Relaxed surfaces of BaBi6P4O20 (P-1)

Miller indices refer to the conventional cell with roughly a = 7.0 Å, b = 7.6 Å, c = 9.3 Å, alpha = 107.3°, beta = 93.1°, gamma = 112.3°. A slab's termination, or an adsorbate's site, needn't be the most stable one. Unless it was free, the lattice is the bulk crystal's, which may come from another functional.

A (001) slab (2 Ba, 12 Bi, 40 O and 8 P atoms), relaxed in r2SCAN:
62
Lattice="7.1286 0 0 -2.9406 7.1447 0 0 0 32.9154" pbc="T T F"
Bi -1.412 6.446 8.195
O -0.44 4.686 8.435
O 3.244 7.066 8.637
O 1.404 2.211 8.862
Bi -0.789 2.735 9.179
O 3.019 0.384 9.337
O 3.816 2.778 9.557
P 2.621 1.851 9.736
P 3.43 6.722 10.107
O -2.273 6.021 10.154
O 2.448 5.729 10.732
O 6.408 0.883 10.937
O 2.236 1.851 11.237
O -0.48 3.552 11.179
Bi 0.278 5.715 11.637
Ba 3.887 3.879 12.073
Bi 0.384 2.091 12.658
O -1.641 5.981 12.932
O 1.211 4.298 13.027
O 5.292 2.086 13.504
O 1.266 6.922 13.538
P 4.28 1.171 14.226
O 2.904 1.877 14.199
P -2.002 5.925 14.434
O 3.954 4.958 14.612
O 0.543 0.19 14.917
Bi 1.43 4.987 15.039
O -0.776 5.408 15.227
O 0.552 2.981 15.374
O 4.69 0.955 15.698
Bi 1.741 1.47 16.34
Bi 5.723 3.088 16.576
O 2.774 3.604 17.217
O -0.217 1.578 17.541
O -1.83 6.295 17.688
Bi 3.093 6.716 17.877
O -0.208 4.369 17.999
O 0.57 6.746 18.303
P -0.604 5.778 18.482
O 4.56 2.681 18.717
P 3.183 3.388 18.689
O 2.172 2.472 19.412
O 3.257 4.782 19.377
O 6.252 0.26 19.888
O -0.965 5.722 19.984
Bi -0.049 2.468 20.258
Ba 3.577 0.68 20.843
Bi 4.245 5.988 21.278
O 0.815 1.007 21.736
O 5.228 2.708 21.678
O 1.056 3.675 21.978
O 2.075 5.974 22.183
P 1.093 4.981 22.809
O -0.333 5.683 22.761
P 4.842 2.708 23.179
O 3.648 1.78 23.358
O 4.445 4.175 23.578
Bi 1.124 1.824 23.736
O 6.059 2.348 24.053
O 1.279 4.637 24.278
O -2.166 7.018 24.48
Bi -1.193 5.258 24.721

A (101) slab (3 Ba, 18 Bi, 60 O and 12 P atoms), relaxed in r2SCAN:
93
Lattice="7.7262 0 0 -0.1705 11.8886 0 0 0 30.996" pbc="T T F"
O 1.15 10.947 8.305
O 0.27 1.334 8.65
Bi 0.477 8.917 8.881
O 0.198 4.246 8.955
P 1.297 0.337 9.165
O 7.197 6.742 9.211
O 2.71 0.967 9.252
Bi 6.303 2.442 9.674
O 6.434 9.583 9.656
P 7.487 5.384 9.886
Bi 2.677 4.051 10.207
O 5.553 0.394 10.33
O 6.154 4.932 10.547
Ba 4.945 7.512 10.609
O 0.762 11.826 10.627
O 3.373 9.914 10.822
O 4.331 2.763 10.95
O 0.956 5.565 10.877
O 1.001 8.98 10.951
Bi 3.618 0.694 11.286
Bi 6.647 10.893 11.367
O 1.758 2.626 11.459
O 7.01 2.402 11.741
P 2.316 9.307 11.74
O 3.444 5.228 11.802
O 2.858 7.948 12.261
P 0.611 2.597 12.522
O 5.75 8.897 12.743
O 6.064 6.446 12.833
Bi 5.138 4.309 12.934
O 1.951 10.209 12.923
Bi 1.826 6.136 13.246
O 0.602 3.892 13.323
O 5.001 11.884 13.293
O 0.894 1.419 13.443
P 6.224 7.75 13.638
O 4.329 2.273 14.038
O -0.023 7.945 14.034
O 3.522 5.122 14.398
P 4.794 0.881 14.501
Bi 3.407 9.71 14.745
O 5.354 7.697 14.916
Bi -0.094 11.466 14.901
O 2.512 7.593 15.148
O 3.59 0.214 15.229
O 6.03 0.966 15.434
Ba 2.129 2.897 15.498
O 5.955 4.829 15.562
O 0.669 5.58 15.767
O 1.576 10.09 15.848
Bi 4.182 6.217 16.095
O 6.46 9.987 16.08
Bi 0.681 7.973 16.251
P 7.191 4.914 16.495
O 0.737 0.673 16.598
O 7.655 3.521 16.958
O 4.111 9.738 16.962
P 5.59 9.933 17.358
O 3.365 4.375 17.553
O 3.657 1.903 17.673
O 6.813 5.799 17.703
Bi 2.262 11.548 17.75
Bi 6.847 1.486 18.062
O 2.137 7.474 18.073
O 5.751 11.237 18.163
O 6.064 8.786 18.253
P 3.648 3.197 18.474
O 1.23 9.735 18.735
O 0.815 0.567 19.194
O 4.974 3.393 19.255
P 1.772 8.376 19.256
O 2.501 3.168 19.537
Bi 5.168 6.79 19.629
Bi 0.641 5.101 19.71
O 7.654 3.031 20.046
O 3.087 8.703 20.045
O 3.303 0.23 20.119
O 0.716 7.77 20.174
O 5.831 0.863 20.449
O 3.326 5.857 20.369
Ba 6.87 10.171 20.387
O 6.432 5.4 20.666
Bi 1.581 1.743 20.789
P 4.498 0.41 21.11
Bi 5.682 3.352 21.322
O 5.38 8.1 21.34
O 1.548 4.828 21.744
P 2.961 5.458 21.831
O 4.617 10.941 21.785
O 4.061 1.548 22.041
Bi 3.612 8.766 22.115
O 3.989 4.46 22.346
O 2.939 6.736 22.691

A (-211) slab (4 Ba, 24 Bi, 80 O and 16 P atoms), relaxed in r2SCAN with the first 50 atoms held:
124
Lattice="10.2911 0 0 4.4035 13.0797 0 0 0 28.709" pbc="T T F"
O 11.074 11.533 12.241
O 8.823 7.02 12.282
O 4.908 4.663 12.387
P 3.582 3.889 12.507
Bi 2.999 7.211 12.53
P 9.802 1.445 12.571
Bi 13.223 10.989 12.633
Ba 2.69 0.531 12.709
Bi 10.171 5.199 12.713
Bi 9.904 8.943 12.706
O 7.343 9.234 12.669
Bi 6.852 3.153 12.786
O 2.441 4.908 12.75
P 10.273 12.697 12.847
Bi 6.785 6.932 12.889
P 6.202 10.253 12.912
O 4.877 9.479 13.031
O 11.252 7.123 13.137
O 9.002 2.609 13.178
O 6.8 0.514 13.698
O 10.439 0.608 13.676
O 3.641 2.86 13.65
O 7.569 4.967 13.651
O 9.151 12.136 13.745
O 6.422 11.034 14.229
O 12.055 9.914 14.48
O 3.634 7.26 15.033
O 7.273 7.354 15.011
O 9.325 8.812 14.964
O 6.504 2.901 15.058
O 10.432 5.008 15.059
O 5.071 5.259 15.531
O 2.821 0.745 15.572
O 13.6 11.469 15.677
Bi 7.288 0.936 15.82
P 12.275 10.694 15.797
Bi 7.221 4.714 15.923
P 8.203 8.251 15.861
Bi 3.902 2.669 15.996
O 1.341 2.96 15.959
Ba 11.383 7.337 16
O 11.134 11.714 16.04
Bi 8.572 12.005 16.003
P 4.271 6.422 16.138
Bi 5.253 9.959 16.076
Bi 0.783 0.657 16.179
P 10.491 3.979 16.202
O 9.166 3.205 16.322
O 5.25 0.848 16.427
O 7.403 9.415 16.468
O 9.108 9.393 8.013
O 11.158 6.756 8.473
O 4.856 6.991 8.518
O 3.885 2.434 8.569
O 7.397 4.399 8.568
O 2.34 4.742 9.001
Ba 8.561 6.879 8.986
O 0.286 0.213 9.087
O 6.435 8.927 9.13
O 10.902 10.891 9.12
P 9.59 10.094 9.24
O 8.798 2.393 9.358
Bi 4.449 4.286 9.401
Bi 4.822 0.734 9.459
Bi 1.359 2.024 9.529
Bi 8.59 0.066 9.591
P 11.749 5.898 9.553
P 5.438 7.81 9.634
Bi 6.347 11.113 9.556
P 7.661 3.402 9.669
Bi 12.651 9.236 9.673
O 8.503 11.162 9.746
O 2.765 0.431 10.013
O 6.333 2.565 9.952
O 10.638 5.286 10.437
O 9.798 9.028 10.377
O 13.551 11.138 10.368
O 2.376 6.803 10.451
O 4.375 8.593 10.455
O 6.272 6.908 10.575
O 7.956 4.135 11.008
O 3.378 3.133 11.161
O 5.228 0.485 11.731
O 8.888 0.524 11.706
O 10.943 2.014 11.668
O 6.15 11.267 11.724
O 12.362 9.177 11.819
O 6.115 11.771 16.89
O 3.13 5.854 17.041
O 5.185 7.344 17.003
O 8.846 7.383 16.978
O 12.327 9.68 16.985
O 10.696 4.735 17.548
O 6.117 3.733 17.701
O 7.801 0.96 18.134
O 1.407 1.064 18.258
O 3.436 2.582 18.272
O 4.925 9.81 18.341
O 8.679 11.919 18.332
O 14.102 12.354 18.254
O 11.308 7.436 18.696
O 7.74 5.303 18.757
P 6.413 4.466 19.04
O 9.973 9.785 18.963
Bi 5.825 11.711 19.036
P 8.635 0.058 19.075
Bi 5.483 7.802 19.118
P 2.325 1.97 19.155
Bi 2.423 5.844 19.18
Bi 12.129 9.835 19.153
Bi 9.624 3.582 19.308
Bi 9.251 7.134 19.25
O 5.275 5.475 19.35
P 8.887 10.853 19.469
O 3.496 7.655 19.622
O 7.575 10.056 19.589
O 12.042 12.02 19.579
Ba 5.513 0.989 19.723
O 1.442 3.126 19.708
O 6.676 3.469 20.141
O 10.189 5.434 20.14
O 9.217 0.877 20.191
O 2.915 1.112 20.236
O 9.369 11.554 20.695

A (1-22) slab (4 Ba, 24 Bi, 80 O and 16 P atoms), relaxed in r2SCAN with the first 64 atoms held:
124
Lattice="10.0673 0 0 0.8787 13.3544 0 0 0 31.2026" pbc="T T F"
O 1.039 4.417 12.254
O 3.893 4.622 12.361
O 10.013 9.255 12.743
O 8.135 3.549 12.869
O 3.266 8.293 12.917
O 3.713 11.83 13.198
O 10.65 12.077 13.22
O 8.629 7.275 13.339
Bi 10.065 2.844 13.421
O 5.378 7.028 13.378
O 3.795 2.391 13.497
Bi 1.978 10.338 13.535
O 8.184 12.392 13.594
P 3.992 3.887 13.718
Bi 7.302 5.41 13.948
P 9.277 8.551 13.906
Ba 6.351 1.575 13.954
P 4.303 7.954 14.003
Bi 6.278 11.095 13.961
P 9.588 12.618 14.191
O 5.396 4.113 14.315
O 8.906 0.759 14.412
Bi 1.535 6.167 14.374
Bi 2.637 0.306 14.488
O 8.203 9.477 14.53
O 4.952 9.229 14.57
O 2.93 4.427 14.689
O 9.867 4.674 14.711
O 10.315 8.211 14.991
O 5.446 12.955 15.039
O 3.567 7.25 15.166
O 9.688 11.882 15.548
O 2.474 12.087 15.655
O 7.716 3.365 16.037
O 0.968 2.404 16.211
O 6.716 11.014 16.163
O 1.415 5.941 16.492
O 8.353 6.188 16.514
O 6.331 1.386 16.633
O 3.08 1.138 16.672
Bi 8.646 10.309 16.715
Bi 9.748 4.448 16.829
O 2.377 9.856 16.791
O 5.887 6.502 16.888
P 2.574 11.352 17.012
P 6.98 2.661 17.2
Ba 4.932 9.04 17.248
Bi 5.884 12.875 17.242
P 2.006 2.064 17.297
Bi 3.981 5.205 17.255
P 7.29 6.728 17.485
O 3.978 11.578 17.609
Bi 9.305 0.277 17.668
O 7.488 8.224 17.706
O 5.905 3.587 17.824
Bi 1.218 7.771 17.782
O 2.654 3.34 17.864
O 1.512 11.892 17.983
O 8.449 12.139 18.005
O 8.017 2.322 18.285
O 3.148 7.066 18.333
O 1.27 1.36 18.46
O 7.39 5.993 18.842
O 10.244 6.198 18.949
Bi 7.655 11.691 8.359
O 9.29 10.705 9.034
O 6.181 10.471 9.208
O 4.695 0.991 9.583
O 1.469 1.92 9.573
O 5.151 4.387 9.961
O 2.083 4.734 9.981
O 7.714 13.037 10.016
O 0.922 13.224 9.962
O 9.585 5.004 10.31
O 6.214 8.182 10.252
Bi 3.496 3.128 10.495
P 0.696 1.142 10.604
P 6.21 9.688 10.595
P 5.68 0.567 10.653
Bi 7.678 3.699 10.728
Ba 8.921 7.776 10.691
P 0.942 5.219 10.913
Bi 9.947 11.591 10.958
Bi 4.95 6.286 11.123
Bi 3.746 12.045 11.068
O 1.114 6.69 11.212
O 6.386 1.777 11.31
O 9.622 1.975 11.28
O 7.472 10.027 11.376
O 4.951 10.126 11.351
O 1.904 10.776 11.384
O 1.648 0.657 11.749
O 6.908 5.55 11.719
O 5.861 13.115 11.777
O 6.301 10.854 19.426
O 4.375 5.065 19.483
O 9.635 9.958 19.454
O 3.811 0.588 19.826
O 10.258 13.194 19.819
O 6.332 0.489 19.852
O 1.661 8.64 19.923
O 4.897 8.838 19.893
O 10.169 3.925 19.99
Bi 6.333 4.329 20.08
Bi 8.415 11.925 20.134
Bi 2.214 12.378 20.245
P 10.341 5.396 20.29
Ba 2.362 2.839 20.512
Bi 3.605 6.916 20.475
P 5.603 10.048 20.55
P 5.073 0.927 20.607
P 10.587 9.473 20.599
Bi 7.787 7.487 20.707
O 1.698 5.611 20.892
O 5.069 2.433 20.951
O 9.2 5.881 21.222
O 6.132 6.228 21.241
O 1.172 10.746 21.241
O 4.448 10.933 21.186
O 9.814 8.695 21.63
O 6.588 9.624 21.62
O 5.102 0.144 21.994
O 2.871 13.265 22.169
Bi 4.507 12.279 22.844

A (001) slab (3 Ba, 18 Bi, 60 O and 12 P atoms), relaxed in r2SCAN with the first 35 atoms held:
93
Lattice="7.1286 0 0 -2.9406 7.1447 0 0 0 41.6104" pbc="T T F"
O 4.731 0.959 15.676
Bi 1.744 1.504 16.32
Bi 5.72 3.055 16.595
O 2.732 3.6 17.239
O -0.204 1.586 17.565
O -1.823 6.308 17.711
Bi 3.131 6.684 17.937
O -0.275 4.34 18.057
O 0.577 6.69 18.323
P -0.62 5.765 18.519
O 4.537 2.656 18.685
P 3.18 3.398 18.698
O 3.31 4.79 19.366
O 2.179 2.519 19.47
O 6.287 0.279 19.92
O -0.983 5.746 20.017
Bi -0.071 2.434 20.205
Ba 3.58 0.658 20.805
Bi 4.29 6.026 21.406
O 5.202 2.714 21.593
O 0.873 1.036 21.69
O 2.04 5.94 22.141
O 0.909 3.67 22.244
P 1.039 5.062 22.912
O -0.318 5.804 22.925
P 4.839 2.694 23.092
O 3.642 1.77 23.288
O 4.494 4.119 23.554
Bi 1.088 1.776 23.674
O 6.042 2.152 23.899
O -2.705 6.874 24.045
O 1.487 4.86 24.371
Bi -1.501 5.405 25.015
Bi 2.475 6.956 25.29
O 2.428 0.357 25.934
Bi -1.411 6.46 8.188
O -0.443 4.696 8.424
O 3.251 7.074 8.631
O 1.406 2.225 8.859
Bi -0.791 2.747 9.17
O 3.022 0.398 9.33
O 3.818 2.793 9.553
P 2.624 1.864 9.731
P 3.434 6.732 10.101
O -2.269 6.032 10.151
O 2.449 5.743 10.727
O 6.413 0.895 10.929
O 2.239 1.862 11.233
O -0.479 3.563 11.169
Bi 0.273 5.726 11.629
Ba 3.883 3.896 12.072
Bi 0.382 2.104 12.645
O -1.633 5.98 12.934
O 1.206 4.315 13.025
O 5.294 2.094 13.473
O 1.261 6.935 13.529
P 4.294 1.183 14.215
O 2.921 1.899 14.207
P -1.998 5.939 14.437
O 3.955 4.976 14.619
O 0.55 0.21 14.902
Bi 1.422 5.015 15.033
O -0.774 5.432 15.24
O 0.549 2.997 15.373
O 3.67 5.463 26.237
O 4.993 3.028 26.371
Bi 2.797 3.445 26.577
O 6.61 1.105 26.708
O 0.264 3.484 26.992
P -0.912 2.521 27.173
P 2.866 0.132 27.396
O 1.298 6.561 27.403
O 2.958 1.525 28.082
O -1.075 6.366 28.137
O 3.013 4.145 28.586
O 5.852 2.48 28.676
Bi 3.837 6.356 28.965
Ba 0.336 4.564 29.538
Bi 3.946 2.734 29.981
O 4.698 4.897 30.441
O 1.98 6.598 30.378
O 0.747 0.42 30.681
O 1.77 2.717 30.883
P 0.785 1.728 31.509
O -0.641 2.428 31.46
P 1.595 6.596 31.879
O 0.401 5.667 32.057
O 4.138 0.917 32.281
Bi -2.119 5.713 32.441
O 2.814 6.235 32.751
O 0.969 1.386 32.979
O 4.662 3.764 33.186
Bi 5.63 2 33.422
